Relaxed structures: Pnma NdRhO3(100) on I-42d CuGaSe2(110)

2 cells of NdRhO3(100) on 2 of CuGaSe2(110), with [010] along [1-10]; the film is strained by +3.3% and +1.8% in the plane and −4.1% along its normal. The learned potential PET-MAD placed the film on the substrate, for up to three pairs of terminations. DFT then relaxed up to 6 Å on each side of the interface, with the rest of the substrate held and the rest of the film rigid, and the same atoms of each slab alone.

The interface (24 Cu, 24 Ga, 32 Nd, 96 O, 32 Rh and 48 Se atoms), relaxed in r2SCAN+rVV10:
256
Lattice="4.6083 6.4309 0 -8.9742 6.4309 0 0 0 60.48" pbc="T T F"
Se -3.401 2.473 7.69
Se -5.584 8.904 7.69
Se -7.938 5.701 8.032
Se -1.146 5.7 8.032
Cu -1.494 3.41 8.635
Ga -5.898 6.819 8.61
Ga 0.893 6.819 8.61
Cu -3.676 9.841 8.635
Cu -6.474 9.459 9.832
Cu 0.317 9.459 9.832
Se 0.098 2.423 10.044
Se -4.485 5.522 10.04
Se 2.306 5.522 10.04
Ga -2.25 6.434 10.029
Ga 4.541 6.435 10.029
Se -2.085 8.853 10.044
Ga -1.067 3.226 12
Se -7.863 5.647 12.02
Se -1.071 5.647 12.02
Cu -5.586 6.423 11.985
Cu 1.205 6.423 11.985
Se -5.537 8.832 11.976
Se 1.254 8.832 11.976
Ga -3.25 9.657 12
Cu 0 0 13.979
Se 0.021 2.399 13.994
Ga -4.487 3.215 13.979
Ga 2.304 3.215 13.979
Se -4.448 5.639 13.963
Se 2.343 5.639 13.963
Cu -2.183 6.431 13.979
Se -2.161 8.83 13.994
Se -1.07 5.615 15.941
Se -3.253 12.045 15.941
Se -3.356 2.424 15.972
Cu -1.091 3.215 15.956
Ga -5.579 6.431 15.956
Ga 1.213 6.431 15.956
Se -5.539 8.855 15.972
Cu -3.274 9.646 15.956
Ga 0 0 17.934
Se 0.039 2.424 17.919
Cu -4.487 3.215 17.934
Cu 2.304 3.215 17.934
Se -4.466 5.615 17.95
Se 2.326 5.615 17.95
Ga -2.183 6.431 17.934
Se -2.144 8.855 17.919
Ga -1.091 3.215 19.912
Se -7.843 5.639 19.927
Se -1.052 5.639 19.927
Cu -5.579 6.431 19.912
Cu 1.213 6.431 19.912
Se -5.557 8.83 19.897
Se 1.234 8.83 19.897
Ga -3.274 9.646 19.912
Cu 0 0 21.89
Se 0.021 2.399 21.905
Ga -4.487 3.215 21.89
Ga 2.304 3.215 21.89
Se -4.448 5.639 21.875
Se 2.343 5.639 21.875
Cu -2.183 6.431 21.89
Se -2.161 8.83 21.905
Se -3.356 2.424 23.883
Cu -1.091 3.215 23.868
Se -1.07 5.615 23.853
Ga -5.579 6.431 23.868
Ga 1.213 6.431 23.868
Se -5.539 8.855 23.883
Cu -3.274 9.646 23.868
Se -3.253 12.045 23.853
Se 0.064 2.432 25.809
Se -4.44 5.576 25.829
Ga -2.179 6.448 25.842
Ga 4.592 6.438 25.828
Cu 0.049 9.624 25.822
Se 2.315 5.601 25.872
Se -2.205 8.861 25.869
Cu -6.653 9.64 25.867
Se 1.237 8.795 27.736
Ga -1.133 3.2 27.763
Se -7.755 5.675 27.753
Cu 1.168 6.429 27.821
Cu -5.406 6.468 27.797
Se -1.125 5.622 27.901
Se -5.59 8.816 27.858
Ga -3.338 9.717 27.894
Cu -2.957 6.534 29.239
Cu -4.514 12.384 29.626
Se -0.24 2.05 29.744
Se -2.113 8.688 29.68
Se 2.066 5.374 29.796
Ga -3.836 3.214 29.941
Se -4.889 5.406 29.89
Ga -6.906 9.297 29.902
O -2.461 3.999 31.045
O -6.671 7.619 30.978
O 0.429 8.151 31.032
O -4.13 11.054 31.104
Nd -0.301 5.39 31.718
Nd -4.42 8.569 31.671
O -6.42 9.872 31.988
Rh 0.874 2.144 32.088
Rh -3.655 5.314 32.081
Rh 3.235 5.371 32.064
Rh -1.227 8.699 32.094
O -2.03 6.741 32.159
Nd -7.033 5.604 32.36
O -0.57 0.782 32.518
O -5.199 4.119 32.505
Nd -2.444 2.143 32.597
O -0.293 3.539 33.134
O 1.478 6.04 33.111
O -4.701 6.79 33.161
O -2.909 9.2 33.231
O -0.213 8.334 33.833
O -2.939 4.559 33.871
O -7.395 7.867 33.859
O -4.824 11.473 33.877
Nd 1.949 3.899 34.472
Nd -2.543 7.087 34.524
O -6.636 5.184 34.687
O -2.064 1.876 34.904
Rh -1.351 3.831 34.905
Rh 0.916 7.009 34.889
Rh -5.832 7.081 34.877
Rh -3.57 10.247 34.882
O -0.685 5.76 35.01
O -5.167 8.997 35.053
Nd -0.166 0.535 35.211
Nd -4.757 3.829 35.171
O 0.277 3.214 36.005
O 2.026 5.69 36.01
O -4.246 6.406 36.002
O -2.429 8.937 36.004
O -2.467 4.093 36.571
O -6.954 7.308 36.571
O 0.305 8.022 36.557
O -4.182 11.238 36.557
Nd -0.124 5.38 37.337
Nd -4.611 8.595 37.337
O -0.658 0.897 37.549
O -5.145 4.112 37.549
Rh 0.904 2.2 37.677
Rh -3.583 5.416 37.677
Rh 3.208 5.417 37.678
Rh -1.279 8.632 37.678
O 2.462 3.503 37.807
O -2.025 6.719 37.807
Nd -2.554 2.239 38.014
Nd -7.042 5.454 38.014
O -0.219 3.524 38.783
O 1.619 6.033 38.797
O -4.706 6.74 38.783
O -2.868 9.249 38.797
O -2.93 4.426 39.35
O -7.417 7.641 39.35
O -0.151 8.347 39.36
O -4.638 11.562 39.36
Nd 1.991 3.846 40.13
Nd -2.496 7.062 40.13
O -2.088 1.897 40.334
O -6.575 5.112 40.334
Rh -1.343 3.811 40.468
Rh -5.83 7.027 40.468
Rh 0.963 7.024 40.466
Rh -3.524 10.239 40.466
O -0.598 5.721 40.597
O -5.085 8.937 40.597
Nd -0.19 0.559 40.805
Nd -4.677 3.774 40.805
O 0.249 3.193 41.585
O 2.083 5.699 41.575
O -4.239 6.409 41.585
O -2.404 8.915 41.575
O 0.305 8.022 42.139
O -4.182 11.238 42.139
O -2.467 4.093 42.152
O -6.954 7.308 42.152
Nd -0.124 5.38 42.919
Nd -4.611 8.595 42.919
O -0.658 0.897 43.131
O -5.145 4.112 43.131
Rh 0.904 2.2 43.258
Rh -3.583 5.416 43.258
Rh 3.208 5.417 43.259
Rh -1.279 8.632 43.259
O 2.462 3.503 43.389
O -2.025 6.719 43.389
Nd -2.554 2.239 43.595
Nd -7.042 5.454 43.595
O -0.219 3.524 44.364
O 1.619 6.033 44.379
O -4.706 6.74 44.364
O -2.868 9.249 44.379
O -2.93 4.426 44.931
O -7.417 7.641 44.931
O -0.151 8.347 44.942
O -4.638 11.562 44.942
Nd 1.991 3.846 45.711
Nd -2.496 7.062 45.711
O -2.088 1.897 45.916
O -6.575 5.112 45.916
Rh -1.343 3.811 46.049
Rh -5.83 7.027 46.049
Rh 0.963 7.024 46.048
Rh -3.524 10.239 46.048
O -0.598 5.721 46.179
O -5.085 8.937 46.179
Nd -0.19 0.559 46.387
Nd -4.677 3.774 46.387
O 0.249 3.193 47.167
O 2.083 5.699 47.157
O -4.239 6.409 47.167
O -2.404 8.915 47.157
O -2.467 4.093 47.734
O -6.954 7.308 47.734
O 0.305 8.022 47.721
O -4.182 11.238 47.721
Nd -0.162 5.39 48.521
Nd -4.649 8.606 48.521
O -0.69 0.902 48.813
O -5.178 4.118 48.813
Rh 0.91 2.195 48.909
Rh -3.577 5.41 48.909
Rh 3.205 5.407 48.908
Rh -1.282 8.622 48.908
O 2.476 3.498 49.126
O -2.011 6.713 49.126
Nd -2.608 2.274 49.253
Nd -7.095 5.489 49.253
O -0.316 3.468 49.89
O 1.606 6.167 49.885
O -4.803 6.683 49.89
O -2.881 9.382 49.885
O -2.905 4.47 50.615
O -7.392 7.686 50.615
O -0.173 8.285 50.615
O -4.66 11.501 50.615
Nd 2.025 3.824 51.546
Nd -2.462 7.039 51.546
O -2.15 1.949 51.655
Rh -1.162 3.787 51.653
O -6.637 5.164 51.655
Rh 1.035 6.856 51.653
Rh -5.649 7.003 51.653
Rh -3.452 10.071 51.653
O -0.505 5.636 51.864
O -4.992 8.851 51.864
Nd -0.311 0.631 52.031
Nd -4.798 3.846 52.031
O 0.23 2.866 52.693
O 2.351 5.831 52.693
O -4.257 6.081 52.693
O -2.136 9.047 52.693

The strained slab of Pnma NdRhO3(100) alone (32 Nd, 96 O and 32 Rh atoms), relaxed in r2SCAN+rVV10:
160
Lattice="4.6083 6.4309 0 -8.9742 6.4309 0 0 0 35.84" pbc="T T F"
O -2.112 4.125 7.183
O -6.6 7.34 7.184
O 0.395 7.625 7.181
O -4.092 10.842 7.182
Nd -0.175 5.385 7.825
Nd -4.667 8.604 7.831
O -0.551 0.789 7.967
O -5.036 4.003 7.966
Rh 1.035 1.966 8.179
Rh -3.45 5.182 8.178
Rh 3.451 5.341 8.175
Rh -1.036 8.554 8.175
Nd -2.444 2.144 8.328
Nd -6.928 5.358 8.327
O -1.948 6.657 8.302
O -6.441 9.877 8.298
O -0.157 3.458 9.247
O 1.656 5.991 9.247
O -4.643 6.673 9.247
O -2.83 9.206 9.247
O -2.949 4.549 9.966
O -7.435 7.766 9.966
O -0.27 8.29 9.959
O -4.759 11.504 9.959
Nd 1.95 3.867 10.577
Nd -2.536 7.081 10.577
O -2.038 1.854 10.694
O -6.525 5.069 10.694
Rh -1.333 3.784 10.905
Rh -5.82 6.999 10.905
Rh 0.964 7.001 10.902
Rh -3.523 10.216 10.902
O -0.645 5.722 11.075
O -5.132 8.938 11.072
Nd -0.199 0.541 11.321
Nd -4.686 3.756 11.321
O 0.246 3.166 12.075
O 2.057 5.708 12.077
O -4.241 6.381 12.075
O -2.43 8.923 12.077
O -2.454 4.06 12.634
O -6.941 7.276 12.634
O 0.319 7.99 12.62
O -4.168 11.205 12.62
Nd -0.11 5.347 13.4
Nd -4.597 8.563 13.4
O -0.644 0.864 13.612
O -5.131 4.08 13.612
Rh 0.917 2.168 13.74
Rh -3.57 5.383 13.74
Rh 3.221 5.384 13.741
Rh -1.266 8.6 13.741
O 2.475 3.471 13.87
O -2.012 6.686 13.87
Nd -2.541 2.206 14.077
Nd -7.028 5.422 14.077
O -0.206 3.492 14.846
O -4.693 6.707 14.846
O 1.632 6.001 14.86
O -2.855 9.216 14.86
O -2.916 4.393 15.413
O -7.403 7.609 15.413
O -0.138 8.314 15.423
O -4.625 11.53 15.423
Nd 2.004 3.814 16.192
Nd -2.483 7.029 16.192
O -2.074 1.864 16.397
O -6.561 5.08 16.397
Rh -1.329 3.779 16.531
Rh -5.816 6.994 16.531
Rh 0.977 6.991 16.529
Rh -3.51 10.207 16.529
O -0.585 5.688 16.66
O -5.072 8.904 16.66
Nd -0.177 0.526 16.868
Nd -4.664 3.742 16.868
O 0.262 3.161 17.648
O 2.097 5.667 17.638
O -4.225 6.376 17.648
O -2.391 8.882 17.638
O -2.454 4.06 18.215
O -6.941 7.276 18.215
O 0.319 7.99 18.202
O -4.168 11.205 18.202
Nd -0.11 5.347 18.982
Nd -4.597 8.563 18.982
O -0.644 0.864 19.194
O -5.131 4.08 19.194
Rh 0.917 2.168 19.321
Rh -3.57 5.383 19.321
Rh 3.221 5.384 19.322
Rh -1.266 8.6 19.322
O 2.475 3.471 19.452
O -2.012 6.686 19.452
Nd -2.541 2.206 19.658
Nd -7.028 5.422 19.658
O -0.206 3.492 20.427
O 1.632 6.001 20.442
O -4.693 6.707 20.427
O -2.855 9.216 20.442
O -2.916 4.393 20.994
O -7.403 7.609 20.994
O -0.138 8.314 21.005
O -4.625 11.53 21.005
Nd 2.004 3.814 21.774
Nd -2.483 7.029 21.774
O -2.074 1.864 21.979
O -6.561 5.08 21.979
Rh -1.329 3.779 22.112
Rh -5.816 6.994 22.112
Rh 0.977 6.991 22.111
Rh -3.51 10.207 22.111
O -0.585 5.688 22.242
O -5.072 8.904 22.242
Nd -0.177 0.526 22.45
Nd -4.664 3.742 22.45
O 0.262 3.161 23.23
O 2.097 5.667 23.22
O -4.225 6.376 23.23
O -2.391 8.882 23.22
O -2.454 4.06 23.797
O -6.941 7.276 23.797
O 0.319 7.99 23.784
O -4.168 11.205 23.784
Nd -0.149 5.358 24.584
Nd -4.636 8.573 24.584
O -0.677 0.87 24.876
O -5.164 4.085 24.876
Rh 0.924 2.163 24.972
Rh -3.563 5.378 24.972
Rh 3.218 5.374 24.971
Rh -1.269 8.589 24.971
O -1.998 6.681 25.189
O -6.485 9.896 25.189
Nd -2.594 2.241 25.316
Nd -7.081 5.457 25.316
O 1.619 6.134 25.948
O -2.868 9.35 25.948
O -0.303 3.435 25.953
O -4.79 6.651 25.953
O -2.891 4.437 26.679
O -7.378 7.653 26.679
O -0.159 8.252 26.678
O -4.646 11.468 26.678
Nd 2.038 3.791 27.609
Nd -2.449 7.007 27.609
O -2.137 1.916 27.718
Rh -1.149 3.755 27.716
O -6.624 5.132 27.718
Rh 1.048 6.823 27.716
Rh -5.636 6.97 27.716
Rh -3.439 10.039 27.716
O -0.492 5.603 27.927
O -4.979 8.819 27.927
Nd -0.298 0.599 28.094
Nd -4.785 3.814 28.094
O 0.244 2.833 28.756
O 2.364 5.799 28.756
O -4.243 6.049 28.756
O -2.123 9.014 28.756

The interface (24 Cu, 24 Ga, 32 Nd, 96 O, 32 Rh and 48 Se atoms), relaxed in r2SCAN+rVV10:
256
Lattice="4.6083 6.4309 0 -8.9742 6.4309 0 0 0 60.48" pbc="T T F"
Se -3.401 2.473 7.51
Se -5.584 8.904 7.51
Se -7.938 5.701 7.852
Se -1.146 5.7 7.852
Ga -5.898 6.819 8.431
Ga 0.893 6.819 8.431
Cu -1.494 3.41 8.456
Cu -3.676 9.841 8.456
Cu -6.474 9.459 9.652
Cu 0.317 9.459 9.652
Ga -2.25 6.434 9.85
Ga 4.541 6.435 9.85
Se 0.098 2.423 9.865
Se -4.485 5.522 9.86
Se 2.306 5.522 9.86
Se -2.085 8.853 9.865
Ga -1.067 3.226 11.82
Se -7.863 5.647 11.84
Se -1.071 5.647 11.84
Cu -5.586 6.423 11.806
Cu 1.205 6.423 11.806
Se -5.537 8.832 11.796
Se 1.254 8.832 11.796
Ga -3.25 9.657 11.82
Cu 0 0 13.799
Se 0.021 2.399 13.814
Ga -4.487 3.215 13.799
Ga 2.304 3.215 13.799
Se -4.448 5.639 13.784
Se 2.343 5.639 13.784
Cu -2.183 6.431 13.799
Se -2.161 8.83 13.814
Se -3.356 2.424 15.792
Cu -1.091 3.215 15.777
Se -1.07 5.615 15.762
Ga -5.579 6.431 15.777
Ga 1.213 6.431 15.777
Se -5.539 8.855 15.792
Cu -3.274 9.646 15.777
Se -3.253 12.045 15.762
Se 0.039 2.424 17.739
Se -2.144 8.855 17.739
Ga 0 0 17.755
Cu -4.487 3.215 17.755
Cu 2.304 3.215 17.755
Se -4.466 5.615 17.77
Se 2.326 5.615 17.77
Ga -2.183 6.431 17.755
Ga -1.091 3.215 19.733
Se -7.843 5.639 19.748
Se -1.052 5.639 19.748
Cu -5.579 6.431 19.733
Cu 1.213 6.431 19.733
Se -5.557 8.83 19.717
Se 1.234 8.83 19.717
Ga -3.274 9.646 19.733
Cu 0 0 21.71
Se 0.021 2.399 21.726
Ga -4.487 3.215 21.71
Ga 2.304 3.215 21.71
Se -4.448 5.639 21.695
Se 2.343 5.639 21.695
Cu -2.183 6.431 21.71
Se -2.161 8.83 21.726
Se -3.356 2.424 23.704
Cu -1.091 3.215 23.688
Se -1.07 5.615 23.673
Ga -5.579 6.431 23.688
Ga 1.213 6.431 23.688
Se -5.539 8.855 23.704
Cu -3.274 9.646 23.688
Se -3.253 12.045 23.673
Cu 2.135 3.316 25.515
Ga 4.578 6.449 25.638
Se -2.085 8.867 25.554
Se -0.065 2.427 25.699
Se -4.378 5.54 25.659
Ga -2.124 6.456 25.686
Se 2.284 5.676 25.768
Cu 0.236 9.53 25.812
Se -5.698 8.789 27.385
Ga -3.42 9.59 27.43
Se -7.711 5.593 27.525
Ga -1.372 3.238 27.642
Se -0.91 5.618 27.619
Cu -5.433 6.439 27.585
Se 1.058 8.864 27.933
Cu 1.522 6.519 28.061
Cu -0.022 0.372 29.073
Cu -2.514 5.789 29.328
Se -2.57 8.42 29.285
Ga -6.719 9.502 29.446
Se -0.106 2.621 29.694
Se 2.884 5.385 29.775
Se -4.847 5.93 29.914
Ga -1.244 10.208 30.085
O -6.447 8.559 31.008
O -2.12 5.007 31.056
O 1.671 7.528 31.304
O -2.57 10.694 31.369
Nd -0.298 6.353 31.852
Rh 2.953 6.231 32.128
Rh 0.933 2.847 32.162
Rh -3.514 5.97 32.189
Nd -4.511 9.358 32.171
O 0.099 1.006 32.317
O 1.41 4.913 32.386
O -2.704 7.964 32.373
Rh -1.215 9.439 32.376
Nd -2.366 2.944 32.474
Nd -6.99 6.241 32.556
O -4.282 4.232 32.719
O -4.708 11.333 33.297
O -0.213 8.069 33.423
O -1.996 5.733 33.523
O -6.548 8.973 33.506
O -0.344 3.281 33.773
O -4.855 6.624 33.752
O 2.559 7.087 33.98
O -2 10.369 34.055
Nd 2.111 4.631 34.679
Nd -2.355 7.775 34.753
O -2.918 3.287 34.892
O -7.478 6.551 34.882
Rh -1.358 4.595 35.026
Rh 0.979 7.805 35.032
Rh -5.901 7.852 35.045
Rh -3.569 11.05 35.038
O -4.263 9.109 35.074
O 0.236 5.889 35.205
Nd -0.347 1.485 35.325
Nd -4.758 4.697 35.276
O -2.474 5.902 36.159
O -0.621 8.449 36.165
O -6.955 9.185 36.17
O -5.147 11.657 36.184
O -0.733 3.643 36.715
O -5.22 6.858 36.715
O 2.097 7.532 36.702
O -2.39 10.747 36.702
Nd -0.267 6.276 37.481
Nd -4.754 9.492 37.481
O 0.146 1.114 37.693
O -4.341 4.329 37.693
Rh 0.878 3.012 37.821
Rh -3.609 6.227 37.821
Rh 3.184 6.227 37.822
Rh -1.303 9.443 37.822
O 1.611 4.906 37.951
O -2.876 8.121 37.951
Nd -2.46 2.965 38.158
Nd -6.948 6.18 38.158
O -1.994 5.589 38.927
O -0.209 8.136 38.941
O -6.481 8.805 38.927
O -4.696 11.351 38.941
O -0.269 3.312 39.494
O -4.756 6.528 39.494
O 2.551 7.204 39.504
O -1.936 10.419 39.504
Nd 2.088 4.57 40.273
Nd -2.399 7.786 40.273
O -2.934 3.297 40.478
O -7.421 6.512 40.478
Rh -1.361 4.618 40.612
Rh -5.848 7.833 40.612
Rh 0.94 7.833 40.61
Rh -3.547 11.049 40.61
O 0.208 5.936 40.741
O -4.279 9.152 40.741
Nd -0.324 1.448 40.949
Nd -4.811 4.663 40.949
O -2.458 5.926 41.729
O -0.674 8.468 41.719
O -6.945 9.141 41.729
O -5.161 11.684 41.719
O -0.733 3.643 42.296
O -5.22 6.858 42.296
O 2.097 7.532 42.283
O -2.39 10.747 42.283
Nd -0.267 6.276 43.063
Nd -4.754 9.492 43.063
O 0.146 1.114 43.275
O -4.341 4.329 43.275
Rh 0.878 3.012 43.402
Rh -3.609 6.227 43.402
Rh 3.184 6.227 43.403
Rh -1.303 9.443 43.403
O 1.611 4.906 43.533
O -2.876 8.121 43.533
Nd -2.46 2.965 43.739
Nd -6.948 6.18 43.739
O -1.994 5.589 44.508
O -0.209 8.136 44.523
O -6.481 8.805 44.508
O -4.696 11.351 44.523
O -0.269 3.312 45.075
O -4.756 6.528 45.075
O 2.551 7.204 45.086
O -1.936 10.419 45.086
Nd 2.088 4.57 45.855
Nd -2.399 7.786 45.855
O -2.934 3.297 46.06
O -7.421 6.512 46.06
Rh -1.361 4.618 46.193
Rh -5.848 7.833 46.193
Rh 0.94 7.833 46.192
Rh -3.547 11.049 46.192
O 0.208 5.936 46.323
O -4.279 9.152 46.323
Nd -0.324 1.448 46.531
Nd -4.811 4.663 46.531
O -2.458 5.926 47.311
O -0.674 8.468 47.301
O -6.945 9.141 47.311
O -5.161 11.684 47.301
O -0.733 3.643 47.878
O -5.22 6.858 47.878
O 2.097 7.532 47.865
O -2.39 10.747 47.865
Nd -0.343 6.249 48.728
Nd -4.83 9.464 48.728
O 0.165 1.13 48.949
O -4.322 4.345 48.949
Rh 0.894 3.075 49.018
Rh -3.593 6.29 49.018
Rh 3.172 6.238 49.056
Rh -1.315 9.454 49.056
Nd -2.503 2.923 49.319
O 1.568 4.985 49.299
Nd -6.99 6.139 49.319
O -2.919 8.2 49.299
O -0.076 8.184 50.061
O -4.563 11.399 50.061
O -2.098 5.833 50.4
O -6.585 9.049 50.4
O -0.438 3.272 50.451
O -4.925 6.487 50.451
O 2.543 7.161 50.791
O -1.944 10.376 50.791
Rh -0.953 4.639 51.74
Rh -5.44 7.855 51.74
O -2.675 3.328 51.795
Nd 2.171 4.713 51.794
O -7.162 6.544 51.795
Nd -2.316 7.928 51.794
Rh 0.884 7.976 51.798
Rh -3.603 11.191 51.798
Nd -0.087 1.465 52.057
Nd -4.574 4.681 52.057
O 0.094 6.186 52.178
O -4.394 9.402 52.178
O 0.354 3.596 52.884
O 3.987 5.684 52.862
O -4.133 6.811 52.884
O -0.5 8.899 52.862

The strained slab of Pnma NdRhO3(100) alone (32 Nd, 96 O and 32 Rh atoms), relaxed in r2SCAN+rVV10:
160
Lattice="4.6083 6.4309 0 -8.9742 6.4309 0 0 0 35.84" pbc="T T F"
O 1.698 7.35 7.14
O -2.79 10.565 7.141
O -2.047 4.952 7.15
O -6.533 8.168 7.151
O -0.112 1.141 7.751
O -4.6 4.357 7.751
Nd -0.211 6.112 7.962
Nd -4.697 9.325 7.966
Nd -2.573 2.919 8.228
Nd -7.061 6.135 8.228
Rh 3.029 6.305 8.173
Rh -1.457 9.52 8.173
Rh 0.976 2.638 8.251
O 1.588 4.76 8.312
Rh -3.511 5.852 8.252
O -2.897 7.973 8.311
O -0.178 8.162 9.196
O -4.667 11.377 9.196
O -2.037 5.849 9.534
O -6.526 9.066 9.535
O -0.533 3.266 9.609
O -5.02 6.483 9.608
O 2.538 7.042 9.935
O -1.949 10.257 9.935
O -3.054 3.371 10.636
O -7.541 6.586 10.636
Nd 2.125 4.66 10.67
Nd -2.36 7.875 10.669
Rh -1.437 4.605 10.921
Rh -5.925 7.82 10.922
Rh 0.934 7.855 10.89
Rh -3.553 11.07 10.89
O 0.199 5.899 11.061
O -4.287 9.114 11.059
Nd -0.364 1.543 11.263
Nd -4.851 4.758 11.263
O -2.489 5.95 12.079
O -0.615 8.473 12.079
O -6.975 9.166 12.08
O -5.102 11.688 12.079
O -0.752 3.662 12.624
O -5.239 6.877 12.624
O 2.078 7.551 12.611
O -2.409 10.766 12.611
Nd -0.286 6.295 13.391
Nd -4.773 9.511 13.391
O 0.127 1.133 13.603
O -4.36 4.348 13.603
Rh 0.86 3.031 13.731
Rh -3.628 6.246 13.731
Rh 3.165 6.246 13.731
Rh -1.322 9.462 13.731
O 1.593 4.925 13.861
O -2.895 8.14 13.861
Nd -2.479 2.984 14.068
Nd -6.966 6.199 14.068
O -2.013 5.608 14.836
O -6.5 8.824 14.836
O -0.228 8.155 14.851
O -4.715 11.37 14.851
O -0.288 3.331 15.403
O -4.775 6.547 15.403
O 2.532 7.223 15.414
O -1.955 10.438 15.414
Nd 2.069 4.589 16.183
Nd -2.418 7.805 16.183
O -2.953 3.316 16.388
O -7.44 6.531 16.388
Rh -1.38 4.637 16.521
Rh -5.867 7.852 16.521
Rh 0.921 7.853 16.52
Rh -3.566 11.068 16.52
O 0.189 5.955 16.651
O -4.298 9.171 16.651
Nd -0.343 1.467 16.859
Nd -4.83 4.682 16.859
O -2.477 5.944 17.639
O -0.693 8.487 17.629
O -6.964 9.16 17.639
O -5.18 11.703 17.629
O -0.752 3.662 18.206
O -5.239 6.877 18.206
O 2.078 7.551 18.193
O -2.409 10.766 18.193
Nd -0.286 6.295 18.973
Nd -4.773 9.511 18.973
O 0.127 1.133 19.185
O -4.36 4.348 19.185
Rh 0.86 3.031 19.312
Rh -3.628 6.246 19.312
Rh 3.165 6.246 19.313
Rh -1.322 9.462 19.313
O 1.593 4.925 19.442
O -2.895 8.14 19.442
Nd -2.479 2.984 19.649
Nd -6.966 6.199 19.649
O -2.013 5.608 20.418
O -0.228 8.155 20.433
O -6.5 8.824 20.418
O -4.715 11.37 20.433
O -0.288 3.331 20.985
O -4.775 6.547 20.985
O 2.532 7.223 20.995
O -1.955 10.438 20.995
Nd 2.069 4.589 21.765
Nd -2.418 7.805 21.765
O -2.953 3.316 21.97
O -7.44 6.531 21.97
Rh -1.38 4.637 22.103
Rh -5.867 7.852 22.103
Rh 0.921 7.853 22.102
Rh -3.566 11.068 22.102
O 0.189 5.955 22.233
O -4.298 9.171 22.233
Nd -0.343 1.467 22.441
Nd -4.83 4.682 22.441
O -2.477 5.944 23.221
O -0.693 8.487 23.211
O -6.964 9.16 23.221
O -5.18 11.703 23.211
O -0.752 3.662 23.788
O -5.239 6.877 23.788
O 2.078 7.551 23.774
O -2.409 10.766 23.774
Nd -0.362 6.268 24.637
Nd -4.849 9.483 24.637
O 0.146 1.149 24.859
Rh 0.876 3.094 24.928
O -4.341 4.364 24.859
Rh -3.611 6.309 24.928
Rh 3.153 6.257 24.966
Rh -1.334 9.473 24.966
Nd -2.522 2.942 25.229
O 1.549 5.004 25.209
Nd -7.009 6.158 25.229
O -2.938 8.219 25.209
O -0.095 8.203 25.971
O -4.582 11.418 25.971
O -2.117 5.852 26.31
O -6.604 9.068 26.31
O -0.457 3.291 26.36
O -4.944 6.506 26.36
O 2.524 7.18 26.701
O -1.963 10.395 26.701
Rh -0.972 4.658 27.65
Rh -5.459 7.874 27.65
O -2.694 3.347 27.705
Nd 2.152 4.732 27.704
O -7.181 6.563 27.705
Nd -2.335 7.947 27.704
Rh 0.865 7.995 27.708
Rh -3.622 11.21 27.708
Nd -0.106 1.484 27.967
Nd -4.593 4.7 27.967
O 0.075 6.205 28.088
O -4.412 9.421 28.088
O 0.335 3.615 28.794
O 3.968 5.703 28.772
O -4.152 6.83 28.794
O -0.519 8.918 28.772
